Relaxed structures from a DFT study of vanadium on W's site in free-standing monolayer WSe2 (2H) under 2% biaxial compression

They can include metastable forms and reference structures, such as a clean host or a free molecule. Learned potentials proposed many of the starting structures, and made any amorphous part.

A slab (Se72VW35, charge +2, net moment 3 μB), relaxed in r2SCAN+rVV10:
108
Lattice="19.3992 0 0 -9.6996 16.8002 0 0 0 19" pbc="T T F"
Se 3.229 1.865 7.807
Se 6.468 1.869 7.811
Se 9.7 1.869 7.805
Se 12.932 1.869 7.81
Se 16.171 1.865 7.807
Se -1.618 4.685 7.798
Se 1.619 4.685 7.799
Se 4.852 4.668 7.811
Se 8.084 4.668 7.809
Se 11.316 4.668 7.809
Se 14.548 4.668 7.81
Se -3.235 7.47 7.809
Se 0 7.473 7.811
Se 3.235 7.47 7.809
Se 6.467 7.467 7.805
Se 9.7 7.467 7.809
Se 12.932 7.467 7.805
Se -4.848 10.265 7.809
Se -1.615 10.268 7.806
Se 1.615 10.269 7.806
Se 4.849 10.265 7.809
Se 8.083 10.266 7.811
Se 11.316 10.266 7.811
Se -6.453 13.058 7.799
Se -3.228 13.065 7.811
Se 0 13.067 7.806
Se 3.229 13.065 7.811
Se 6.453 13.058 7.799
Se 9.7 13.073 7.806
Se -4.834 15.861 7.799
Se -1.613 15.868 7.809
Se 1.613 15.868 7.809
Se 4.834 15.861 7.798
Se 0 1.857 7.86
Se -8.092 15.873 7.86
Se 8.093 15.873 7.86
V 0.001 0 9.5
W 6.467 0.001 9.5
W 9.7 0.006 9.5
W 12.932 0.001 9.5
W -1.632 2.839 9.5
W 1.633 2.837 9.5
W 4.843 2.797 9.5
W 8.086 2.8 9.5
W 11.313 2.8 9.5
W 14.556 2.797 9.5
W -3.233 5.602 9.5
W 0 5.601 9.5
W 3.233 5.602 9.5
W 6.467 5.605 9.5
W 9.7 5.601 9.5
W 12.932 5.604 9.5
W -1.619 8.406 9.5
W 1.619 8.406 9.5
W 4.854 8.399 9.5
W 8.08 8.399 9.5
W 11.319 8.399 9.5
W 14.546 8.399 9.5
W -6.465 11.201 9.5
W -3.23 11.197 9.5
W 0 11.201 9.5
W 3.23 11.197 9.5
W 6.466 11.201 9.5
W 9.7 11.21 9.5
W -8.061 13.969 9.5
W -4.849 14.001 9.5
W -1.612 14.001 9.5
W 1.612 14.001 9.5
W 4.85 14.002 9.5
W 8.061 13.969 9.5
W -6.427 16.797 9.5
W 6.426 16.796 9.5
Se 0 1.857 11.14
Se -8.092 15.873 11.141
Se 8.093 15.873 11.14
Se 3.229 1.865 11.194
Se 6.468 1.869 11.19
Se 9.7 1.869 11.195
Se 12.932 1.869 11.19
Se 16.171 1.865 11.193
Se -1.618 4.685 11.202
Se 1.619 4.685 11.201
Se 4.852 4.669 11.189
Se 8.084 4.668 11.191
Se 11.316 4.668 11.191
Se 14.548 4.668 11.189
Se -3.235 7.47 11.191
Se 0 7.473 11.189
Se 3.235 7.471 11.191
Se 6.467 7.467 11.195
Se 9.7 7.467 11.191
Se 12.932 7.467 11.195
Se -4.848 10.265 11.191
Se -1.615 10.269 11.194
Se 1.615 10.269 11.194
Se 4.849 10.265 11.191
Se 8.083 10.266 11.189
Se 11.316 10.266 11.189
Se -6.453 13.058 11.201
Se -3.228 13.065 11.189
Se 0 13.067 11.194
Se 3.229 13.065 11.189
Se 6.453 13.058 11.201
Se 9.7 13.073 11.194
Se -4.834 15.861 11.201
Se -1.613 15.868 11.191
Se 1.614 15.868 11.191
Se 4.834 15.861 11.201

A slab (Se72VW35, charge +2, net moment 1 μB), relaxed in r2SCAN+rVV10:
108
Lattice="19.3992 0 0 -9.6996 16.8002 0 0 0 19" pbc="T T F"
Se -0.001 1.828 7.847
Se 3.234 1.867 7.808
Se 6.469 1.865 7.809
Se 9.699 1.865 7.807
Se 12.932 1.866 7.809
Se 16.171 1.864 7.813
Se -1.614 4.67 7.798
Se 1.616 4.665 7.804
Se 4.85 4.666 7.811
Se 8.084 4.667 7.809
Se 11.317 4.665 7.81
Se 14.548 4.666 7.81
Se -3.232 7.465 7.811
Se 0 7.465 7.812
Se 3.233 7.467 7.808
Se 6.467 7.466 7.807
Se 9.699 7.465 7.809
Se 12.933 7.467 7.806
Se -4.85 10.266 7.809
Se -1.616 10.268 7.807
Se 1.617 10.266 7.807
Se 4.849 10.265 7.808
Se 8.083 10.266 7.81
Se 11.318 10.264 7.809
Se -6.466 13.069 7.806
Se -3.232 13.065 7.809
Se -0.001 13.065 7.807
Se 3.234 13.067 7.811
Se 6.466 13.067 7.803
Se 9.699 13.066 7.808
Se -8.112 15.883 7.838
Se -4.853 15.864 7.806
Se -1.617 15.866 7.809
Se 1.618 15.866 7.811
Se 4.847 15.861 7.797
Se 8.116 15.887 7.848
W 3.238 0.003 9.5
W 9.7 0 9.5
W 12.94 -0.001 9.5
W -1.62 2.823 9.5
W 1.625 2.807 9.5
W 4.852 2.797 9.5
W 8.085 2.8 9.5
W 11.313 2.796 9.5
W 14.551 2.798 9.5
W -3.229 5.593 9.5
W -0.001 5.591 9.5
W 3.23 5.601 9.5
W 6.466 5.601 9.5
W 9.701 5.599 9.5
W 12.934 5.604 9.5
W -4.851 8.398 9.5
W -1.617 8.404 9.5
W 1.618 8.401 9.5
W 4.852 8.398 9.5
W 8.082 8.399 9.5
W 11.317 8.397 9.5
W -6.467 11.202 9.5
W -3.233 11.198 9.5
W 0.001 11.198 9.5
W 3.232 11.198 9.5
W 6.463 11.202 9.5
W 9.703 11.199 9.5
W -4.849 13.999 9.5
W -1.615 14 9.5
W 1.612 13.997 9.5
W 4.855 14.004 9.5
W 8.08 13.988 9.5
W 11.316 13.994 9.5
V -9.685 16.793 9.5
W -3.236 16.798 9.5
W 6.443 16.791 9.5
Se -0.001 1.828 11.154
Se 3.234 1.867 11.193
Se 6.469 1.865 11.192
Se 9.699 1.865 11.194
Se 12.932 1.866 11.191
Se 16.17 1.863 11.187
Se -1.614 4.67 11.203
Se 1.616 4.666 11.197
Se 4.85 4.667 11.19
Se 8.084 4.667 11.192
Se 11.317 4.665 11.191
Se 14.548 4.666 11.191
Se -3.232 7.465 11.19
Se 0 7.465 11.189
Se 3.233 7.467 11.192
Se 6.467 7.466 11.193
Se 9.699 7.465 11.192
Se 12.933 7.467 11.194
Se -4.85 10.266 11.192
Se -1.616 10.268 11.194
Se 1.617 10.266 11.193
Se 4.849 10.265 11.192
Se 8.082 10.266 11.19
Se 11.318 10.264 11.192
Se -6.466 13.069 11.195
Se -3.232 13.065 11.192
Se -0.001 13.064 11.193
Se 3.234 13.067 11.189
Se 6.466 13.067 11.196
Se 9.699 13.066 11.193
Se -8.112 15.883 11.162
Se -4.853 15.864 11.195
Se -1.617 15.866 11.192
Se 1.618 15.866 11.19
Se 4.847 15.861 11.203
Se 8.115 15.887 11.152

A slab (Se72VW35, net moment 1 μB), relaxed in r2SCAN+rVV10:
108
Lattice="19.3992 0 0 -9.6996 16.8002 0 0 0 19" pbc="T T F"
Se 3.235 1.867 7.808
Se 6.468 1.865 7.809
Se 9.699 1.865 7.81
Se 12.934 1.865 7.811
Se 16.175 1.862 7.82
Se -1.613 4.673 7.796
Se 1.614 4.665 7.807
Se 4.849 4.666 7.814
Se 8.083 4.667 7.811
Se 11.318 4.666 7.812
Se 14.551 4.665 7.812
Se -3.233 7.466 7.813
Se 0.001 7.466 7.814
Se 3.233 7.467 7.809
Se 6.467 7.466 7.811
Se 9.699 7.466 7.811
Se 12.933 7.467 7.81
Se -4.85 10.268 7.811
Se -1.617 10.268 7.81
Se 1.617 10.267 7.811
Se 4.849 10.266 7.809
Se 8.082 10.267 7.813
Se 11.318 10.265 7.81
Se -6.471 13.072 7.813
Se -3.234 13.067 7.809
Se -0.002 13.066 7.81
Se 3.234 13.066 7.813
Se 6.468 13.07 7.809
Se 9.7 13.063 7.806
Se -8.115 15.885 7.833
Se -4.856 15.867 7.811
Se -1.619 15.866 7.811
Se 1.618 15.866 7.813
Se 4.846 15.86 7.797
Se 0.001 1.829 7.852
Se 8.116 15.885 7.851
W 3.227 0.004 9.5
W 6.465 0 9.5
W 9.698 -0.001 9.5
W -1.615 2.832 9.5
W 1.632 2.806 9.5
W 4.853 2.795 9.5
W 8.084 2.8 9.5
W 11.316 2.796 9.5
W 14.549 2.798 9.5
W -3.226 5.594 9.5
W -0.004 5.593 9.5
W 3.228 5.603 9.5
W 6.467 5.601 9.5
W 9.7 5.599 9.5
W 12.936 5.602 9.5
W -4.85 8.401 9.5
W -1.616 8.404 9.5
W 1.619 8.401 9.5
W 4.85 8.4 9.5
W 8.083 8.399 9.5
W 11.316 8.399 9.5
W -6.467 11.2 9.5
W -3.234 11.201 9.5
W 0 11.2 9.5
W 3.234 11.198 9.5
W 6.461 11.201 9.5
W 9.704 11.2 9.5
W -4.847 13.999 9.5
W -1.617 13.999 9.5
W 1.614 13.997 9.5
W 4.851 14.006 9.5
W 8.09 13.986 9.5
W 11.304 14.002 9.5
V -9.676 16.785 9.5
W 3.242 16.798 9.5
W 6.442 16.781 9.5
Se 0.001 1.829 11.148
Se 8.116 15.885 11.149
Se 3.235 1.867 11.192
Se 6.468 1.865 11.191
Se 9.699 1.865 11.19
Se 12.934 1.865 11.189
Se 16.175 1.862 11.18
Se -1.613 4.673 11.204
Se 1.614 4.665 11.193
Se 4.848 4.666 11.186
Se 8.083 4.667 11.189
Se 11.318 4.665 11.188
Se 14.551 4.665 11.188
Se -3.233 7.466 11.187
Se 0.001 7.466 11.186
Se 3.233 7.467 11.191
Se 6.467 7.466 11.19
Se 9.7 7.466 11.189
Se 12.933 7.467 11.19
Se -4.85 10.268 11.189
Se -1.617 10.268 11.19
Se 1.617 10.267 11.189
Se 4.849 10.266 11.191
Se 8.082 10.267 11.187
Se 11.318 10.265 11.19
Se -6.471 13.072 11.187
Se -3.234 13.067 11.191
Se -0.002 13.066 11.19
Se 3.234 13.066 11.187
Se 6.468 13.07 11.19
Se 9.7 13.063 11.194
Se -8.115 15.885 11.167
Se -4.857 15.867 11.189
Se -1.619 15.866 11.189
Se 1.618 15.866 11.187
Se 4.846 15.86 11.203

A slab (Se72VW35, charge +1, net moment 2 μB), relaxed in r2SCAN+rVV10:
108
Lattice="19.3992 0 0 -9.6996 16.8002 0 0 0 19" pbc="T T F"
Se 0 1.83 7.846
Se 3.232 1.865 7.811
Se 6.467 1.866 7.81
Se 9.7 1.866 7.808
Se 12.933 1.866 7.811
Se 16.168 1.865 7.812
Se -1.614 4.668 7.802
Se 1.615 4.667 7.803
Se 4.85 4.667 7.81
Se 8.084 4.666 7.81
Se 11.317 4.666 7.811
Se 14.55 4.667 7.811
Se -3.233 7.466 7.811
Se 0 7.466 7.812
Se 3.233 7.466 7.81
Se 6.466 7.466 7.808
Se 9.7 7.466 7.81
Se 12.934 7.466 7.808
Se -4.849 10.267 7.81
Se -1.616 10.267 7.809
Se 1.616 10.267 7.809
Se 4.85 10.267 7.81
Se 8.082 10.266 7.81
Se 11.317 10.265 7.81
Se -6.465 13.068 7.804
Se -3.233 13.066 7.811
Se 0 13.066 7.808
Se 3.234 13.066 7.812
Se 6.465 13.068 7.804
Se 9.7 13.067 7.81
Se -8.114 15.884 7.843
Se -4.85 15.864 7.803
Se -1.617 15.866 7.81
Se 1.617 15.866 7.811
Se 4.85 15.863 7.802
Se 8.114 15.884 7.845
W 9.699 0.001 9.5
W -1.621 2.814 9.5
W 1.623 2.812 9.5
W 4.85 2.8 9.5
W 8.085 2.798 9.5
W 11.315 2.798 9.5
W 14.55 2.8 9.5
W -3.229 5.597 9.5
W 0 5.595 9.5
W 3.23 5.598 9.5
W 6.467 5.601 9.5
W 9.7 5.6 9.5
W 12.934 5.601 9.5
W -4.851 8.399 9.5
W -1.617 8.402 9.5
W 1.618 8.402 9.5
W 4.851 8.399 9.5
W 8.082 8.398 9.5
W 11.319 8.398 9.5
W -6.466 11.203 9.5
W -3.231 11.198 9.5
W 0 11.2 9.5
W 3.232 11.198 9.5
W 6.466 11.203 9.5
W 9.7 11.199 9.5
W -8.077 13.99 9.5
W -4.853 14.002 9.5
W -1.614 13.999 9.5
W 1.615 13.999 9.5
W 4.854 14.002 9.5
W 8.077 13.989 9.5
V -9.697 16.797 9.499
W -6.454 16.798 9.499
W -3.236 16.798 9.5
W 3.238 16.797 9.5
W 6.452 16.797 9.5
Se 0.001 1.83 11.153
Se 3.232 1.865 11.188
Se 6.467 1.866 11.189
Se 9.7 1.866 11.192
Se 12.933 1.866 11.19
Se 16.169 1.865 11.188
Se -1.614 4.668 11.198
Se 1.615 4.667 11.197
Se 4.85 4.667 11.189
Se 8.083 4.666 11.19
Se 11.316 4.666 11.19
Se 14.55 4.667 11.19
Se -3.233 7.466 11.19
Se 0.001 7.466 11.188
Se 3.233 7.466 11.19
Se 6.466 7.466 11.191
Se 9.7 7.466 11.19
Se 12.934 7.466 11.192
Se -4.849 10.267 11.19
Se -1.616 10.267 11.192
Se 1.616 10.267 11.192
Se 4.85 10.267 11.19
Se 8.083 10.266 11.189
Se 11.317 10.266 11.189
Se -6.465 13.068 11.196
Se -3.234 13.067 11.189
Se 0 13.066 11.192
Se 3.234 13.066 11.189
Se 6.465 13.068 11.196
Se 9.7 13.067 11.189
Se -8.114 15.884 11.156
Se -4.85 15.864 11.196
Se -1.617 15.866 11.19
Se 1.617 15.866 11.189
Se 4.85 15.863 11.198
Se 8.115 15.884 11.154

A slab (Se72VW35, charge +1), relaxed in r2SCAN+rVV10:
108
Lattice="19.3992 0 0 -9.6996 16.8002 0 0 0 19" pbc="T T F"
Se 3.234 1.869 7.808
Se 6.47 1.866 7.807
Se 9.698 1.864 7.808
Se 12.932 1.867 7.809
Se 16.175 1.862 7.82
Se -1.614 4.675 7.792
Se 1.615 4.666 7.806
Se 4.848 4.665 7.814
Se 8.082 4.668 7.81
Se 11.318 4.665 7.811
Se 14.549 4.665 7.811
Se -3.232 7.465 7.812
Se 0 7.464 7.814
Se 3.233 7.468 7.808
Se 6.467 7.466 7.809
Se 9.698 7.464 7.809
Se 12.932 7.469 7.808
Se -4.851 10.267 7.808
Se -1.618 10.269 7.808
Se 1.618 10.266 7.809
Se 4.848 10.264 7.807
Se 8.082 10.268 7.813
Se 11.319 10.264 7.808
Se -6.472 13.073 7.815
Se -3.231 13.065 7.806
Se -0.003 13.064 7.808
Se 3.233 13.067 7.811
Se 6.469 13.07 7.811
Se 9.699 13.061 7.803
Se -8.112 15.885 7.831
Se -4.856 15.866 7.812
Se -1.619 15.867 7.81
Se 1.619 15.866 7.813
Se 4.844 15.859 7.794
Se -0.001 1.826 7.856
Se 8.115 15.887 7.85
W 3.226 0.006 9.5
W 6.464 0.002 9.5
W 9.699 -0.002 9.499
W 12.944 0.001 9.499
W -1.617 2.84 9.5
W 1.631 2.808 9.501
W 4.855 2.791 9.501
W 8.084 2.801 9.5
W 11.313 2.796 9.499
W 14.549 2.796 9.5
W -3.227 5.591 9.5
W -0.005 5.588 9.5
W 3.227 5.606 9.5
W 6.466 5.601 9.5
W 9.701 5.598 9.5
W 12.935 5.605 9.499
W -4.85 8.399 9.499
W -1.617 8.406 9.499
W 1.618 8.4 9.5
W 4.851 8.398 9.5
W 8.084 8.4 9.5
W 11.313 8.398 9.499
W -6.466 11.199 9.499
W -3.236 11.201 9.499
W 0.001 11.198 9.499
W 3.235 11.199 9.5
W 6.457 11.199 9.5
W 9.706 11.2 9.5
W -4.842 13.997 9.5
W -1.617 14 9.499
W 1.611 13.996 9.499
W 4.851 14.008 9.5
W 8.095 13.989 9.5
W 11.297 14.004 9.5
V -9.673 16.777 9.5
W 6.436 16.779 9.5
Se -0.001 1.826 11.145
Se 8.114 15.887 11.15
Se 3.234 1.869 11.194
Se 6.471 1.865 11.193
Se 9.698 1.864 11.191
Se 12.932 1.866 11.19
Se 16.175 1.862 11.18
Se -1.614 4.675 11.208
Se 1.615 4.666 11.195
Se 4.848 4.665 11.187
Se 8.083 4.668 11.19
Se 11.318 4.665 11.188
Se 14.549 4.665 11.188
Se -3.232 7.465 11.187
Se -0.001 7.464 11.186
Se 3.233 7.469 11.192
Se 6.468 7.467 11.191
Se 9.699 7.465 11.191
Se 12.932 7.469 11.191
Se -4.851 10.267 11.191
Se -1.618 10.269 11.191
Se 1.618 10.266 11.19
Se 4.847 10.265 11.193
Se 8.082 10.268 11.187
Se 11.319 10.264 11.191
Se -6.472 13.073 11.184
Se -3.231 13.065 11.193
Se -0.003 13.064 11.191
Se 3.233 13.067 11.188
Se 6.469 13.07 11.189
Se 9.699 13.061 11.197
Se -8.112 15.884 11.17
Se -4.856 15.866 11.188
Se -1.619 15.867 11.189
Se 1.619 15.866 11.186
Se 4.844 15.859 11.206

A slab (Se72VW35, charge +1, net moment 2 μB), relaxed in HSE06:
108
Lattice="19.3288 0 0 -9.6644 16.7392 0 0 0 19" pbc="T T F"
Se 3.225 1.859 7.812
Se 6.444 1.861 7.815
Se 9.666 1.86 7.81
Se 12.887 1.858 7.814
Se 16.117 1.854 7.823
Se 8.055 4.649 7.813
Se 11.276 4.649 7.815
Se 14.499 4.65 7.814
Se -1.607 4.663 7.799
Se 1.611 4.654 7.809
Se 4.834 4.653 7.813
Se -3.223 7.442 7.816
Se 0.002 7.443 7.815
Se 3.222 7.44 7.813
Se 6.443 7.44 7.813
Se 9.666 7.439 7.813
Se 12.886 7.438 7.811
Se -4.833 10.231 7.813
Se -1.612 10.231 7.812
Se 1.608 10.231 7.813
Se 4.832 10.229 7.813
Se 8.052 10.226 7.813
Se 11.275 10.227 7.815
Se -6.445 13.021 7.809
Se -3.226 13.022 7.816
Se -0.002 13.02 7.812
Se 3.219 13.016 7.815
Se 6.439 13.017 7.809
Se 9.668 13.017 7.812
Se -8.084 15.827 7.832
Se -4.835 15.81 7.809
Se -1.613 15.809 7.813
Se 1.608 15.81 7.816
Se 4.822 15.8 7.798
Se 0.004 1.828 7.862
Se 8.082 15.821 7.861
W 3.225 0.002 9.5
W 6.441 -0.001 9.5
W 9.66 0.004 9.5
W -1.609 2.831 9.5
W 1.627 2.803 9.5
W 4.832 2.793 9.5
W 8.058 2.788 9.5
W 11.276 2.786 9.5
W 14.497 2.79 9.5
W -3.215 5.576 9.5
W -0.003 5.579 9.5
W 3.221 5.58 9.5
W 6.445 5.581 9.5
W 9.663 5.58 9.5
W 12.89 5.58 9.5
W -1.611 8.373 9.5
W 1.614 8.373 9.5
W 4.831 8.37 9.5
W 8.054 8.367 9.5
W 11.279 8.366 9.5
W 14.491 8.371 9.5
W -6.443 11.162 9.5
W -3.221 11.159 9.5
W -0.003 11.161 9.5
W 3.22 11.155 9.5
W 6.442 11.16 9.5
W 9.661 11.158 9.5
W -1.61 13.949 9.5
W 1.608 13.948 9.5
W 8.051 13.929 9.5
W 11.275 13.945 9.5
W -4.842 13.955 9.5
W 4.832 13.952 9.5
V -9.621 16.711 9.5
W 3.228 16.736 9.5
W 6.408 16.717 9.5
Se 0.004 1.828 11.138
Se 8.083 15.821 11.139
Se 3.225 1.858 11.188
Se 6.444 1.861 11.184
Se 9.666 1.86 11.189
Se 12.887 1.858 11.186
Se 16.117 1.854 11.177
Se 8.055 4.649 11.186
Se 11.276 4.649 11.184
Se 14.499 4.65 11.186
Se -1.607 4.663 11.202
Se 1.611 4.654 11.191
Se 4.834 4.653 11.187
Se -3.223 7.442 11.184
Se 0.002 7.443 11.185
Se 3.222 7.44 11.187
Se 6.443 7.44 11.187
Se 9.666 7.439 11.186
Se 12.886 7.438 11.189
Se -4.833 10.231 11.187
Se -1.612 10.231 11.188
Se 1.608 10.231 11.188
Se 4.832 10.229 11.187
Se 8.052 10.226 11.187
Se 11.275 10.227 11.184
Se -6.445 13.022 11.19
Se -3.226 13.022 11.183
Se -0.002 13.02 11.188
Se 3.219 13.016 11.185
Se 6.439 13.017 11.191
Se 9.668 13.016 11.188
Se -8.084 15.827 11.167
Se -4.835 15.81 11.19
Se -1.613 15.809 11.187
Se 1.608 15.81 11.184
Se 4.822 15.8 11.201

A slab (Se72VW35, charge +1), relaxed in HSE06:
108
Lattice="19.3288 0 0 -9.6644 16.7392 0 0 0 19" pbc="T T F"
Se 3.229 1.862 7.807
Se 6.448 1.86 7.811
Se 9.662 1.859 7.812
Se 12.885 1.86 7.814
Se 16.119 1.854 7.83
Se 1.61 4.648 7.814
Se 11.276 4.649 7.816
Se 14.497 4.65 7.814
Se -1.607 4.665 7.788
Se 4.832 4.651 7.818
Se 8.054 4.652 7.812
Se -3.222 7.439 7.819
Se 0.001 7.44 7.818
Se 3.222 7.443 7.81
Se 6.443 7.44 7.813
Se 9.663 7.438 7.812
Se 12.885 7.442 7.812
Se -4.833 10.231 7.813
Se -1.612 10.233 7.812
Se 1.61 10.23 7.814
Se 4.83 10.227 7.81
Se 8.052 10.229 7.817
Se 11.278 10.225 7.811
Se -6.45 13.026 7.822
Se -3.221 13.019 7.81
Se -0.004 13.019 7.812
Se 3.221 13.018 7.817
Se 6.444 13.021 7.815
Se 9.667 13.012 7.806
Se -8.081 15.826 7.818
Se -4.841 15.813 7.821
Se -1.613 15.809 7.813
Se 1.611 15.81 7.819
Se 4.821 15.799 7.789
Se 0.002 1.815 7.871
Se 8.092 15.83 7.87
W 3.197 0.011 9.5
W 6.445 0.005 9.5
W 9.661 0.002 9.5
W 12.901 0 9.5
W -1.608 2.848 9.5
W 1.636 2.79 9.5
W 4.838 2.783 9.5
W 8.055 2.793 9.5
W 11.273 2.785 9.5
W 14.495 2.79 9.5
W -3.213 5.567 9.5
W -0.01 5.57 9.5
W 3.217 5.589 9.5
W 6.445 5.58 9.5
W 9.665 5.58 9.5
W 12.889 5.585 9.5
W -1.61 8.377 9.5
W 1.615 8.37 9.5
W 4.832 8.37 9.5
W 8.055 8.368 9.5
W 11.273 8.367 9.5
W 14.493 8.372 9.5
W -3.223 11.162 9.5
W -0.001 11.16 9.5
W 3.223 11.156 9.5
W 6.433 11.158 9.5
W 9.673 11.159 9.5
W 12.883 11.155 9.5
W -4.825 13.946 9.5
W -1.613 13.95 9.5
W 1.605 13.945 9.5
W 8.068 13.929 9.5
W 4.834 13.963 9.5
W 11.252 13.965 9.5
V -9.593 16.698 9.5
W 6.395 16.708 9.5
Se 0.002 1.815 11.13
Se 8.092 15.83 11.13
Se 3.229 1.862 11.194
Se 6.448 1.86 11.189
Se 9.662 1.859 11.188
Se 12.885 1.86 11.186
Se 16.118 1.854 11.17
Se 1.61 4.649 11.187
Se 11.276 4.649 11.184
Se 14.497 4.65 11.186
Se -1.608 4.665 11.212
Se 4.832 4.651 11.182
Se 8.054 4.652 11.188
Se -3.222 7.439 11.181
Se 0.001 7.44 11.182
Se 3.222 7.443 11.19
Se 6.444 7.44 11.187
Se 9.663 7.438 11.188
Se 12.885 7.442 11.188
Se -4.833 10.231 11.187
Se -1.612 10.233 11.188
Se 1.61 10.23 11.186
Se 4.83 10.227 11.19
Se 8.052 10.229 11.183
Se 11.278 10.225 11.189
Se -6.45 13.026 11.178
Se -3.221 13.019 11.19
Se -0.004 13.019 11.188
Se 3.221 13.018 11.183
Se 6.444 13.021 11.185
Se 9.667 13.012 11.194
Se -8.081 15.826 11.182
Se -4.84 15.813 11.179
Se -1.613 15.809 11.187
Se 1.611 15.81 11.181
Se 4.821 15.799 11.211

A slab (Se72VW35, charge +1), relaxed in HSE06:
108
Lattice="19.3288 0 0 -9.6644 16.7392 0 0 0 19" pbc="T T F"
Se 3.227 1.859 7.81
Se 6.445 1.86 7.814
Se 9.666 1.86 7.811
Se 12.888 1.857 7.813
Se 16.119 1.853 7.826
Se 8.056 4.648 7.813
Se 11.276 4.649 7.815
Se 14.5 4.649 7.813
Se -1.607 4.662 7.796
Se 1.61 4.651 7.809
Se 4.834 4.652 7.813
Se -3.223 7.441 7.816
Se 0.003 7.442 7.815
Se 3.222 7.439 7.812
Se 6.443 7.439 7.813
Se 9.666 7.439 7.813
Se 12.887 7.438 7.81
Se -4.833 10.232 7.813
Se -1.611 10.23 7.811
Se 1.608 10.23 7.812
Se 4.833 10.229 7.813
Se 8.053 10.226 7.814
Se 11.276 10.227 7.814
Se -6.447 13.023 7.811
Se -3.226 13.022 7.816
Se -0.001 13.019 7.811
Se 3.221 13.016 7.816
Se 6.441 13.019 7.809
Se 9.668 13.015 7.811
Se -8.089 15.829 7.831
Se -4.838 15.811 7.811
Se -1.612 15.808 7.813
Se 1.609 15.81 7.817
Se 4.823 15.8 7.796
Se 0.004 1.826 7.861
Se 8.086 15.824 7.864
W 3.218 0.003 9.5
W 6.442 -0.001 9.5
W 9.66 0.004 9.5
W -1.605 2.834 9.5
W 1.631 2.799 9.499
W 4.833 2.792 9.499
W 8.058 2.788 9.5
W 11.277 2.785 9.5
W 14.496 2.79 9.5
W -3.213 5.574 9.5
W -0.005 5.576 9.499
W 3.22 5.579 9.499
W 6.446 5.581 9.499
W 9.664 5.58 9.5
W 12.89 5.58 9.5
W -1.61 8.372 9.5
W 1.615 8.372 9.5
W 4.832 8.37 9.5
W 8.053 8.366 9.5
W 11.28 8.366 9.5
W 14.491 8.371 9.5
W -6.444 11.161 9.5
W -3.22 11.159 9.5
W -0.003 11.161 9.5
W 3.22 11.154 9.5
W 6.442 11.161 9.5
W 9.664 11.157 9.5
W -1.61 13.948 9.5
W 1.609 13.947 9.5
W 8.055 13.925 9.5
W 11.272 13.95 9.5
W -4.841 13.954 9.5
W 4.833 13.956 9.5
V -9.618 16.716 9.5
W 3.23 16.734 9.5
W 6.407 16.712 9.5
Se 0.004 1.826 11.138
Se 8.086 15.824 11.136
Se 3.227 1.859 11.189
Se 6.445 1.86 11.185
Se 9.666 1.86 11.189
Se 12.888 1.857 11.186
Se 16.119 1.853 11.173
Se 8.055 4.648 11.186
Se 11.276 4.649 11.184
Se 14.5 4.649 11.186
Se -1.607 4.662 11.203
Se 1.61 4.651 11.19
Se 4.834 4.652 11.186
Se -3.223 7.441 11.183
Se 0.003 7.442 11.184
Se 3.222 7.439 11.187
Se 6.443 7.439 11.187
Se 9.666 7.439 11.186
Se 12.887 7.438 11.189
Se -4.833 10.232 11.186
Se -1.611 10.23 11.188
Se 1.608 10.23 11.187
Se 4.833 10.229 11.187
Se 8.053 10.226 11.186
Se 11.276 10.227 11.185
Se -6.447 13.023 11.189
Se -3.226 13.022 11.183
Se -0.001 13.019 11.188
Se 3.221 13.016 11.184
Se 6.441 13.019 11.191
Se 9.668 13.015 11.189
Se -8.089 15.829 11.168
Se -4.838 15.812 11.188
Se -1.613 15.808 11.187
Se 1.608 15.809 11.183
Se 4.823 15.8 11.204
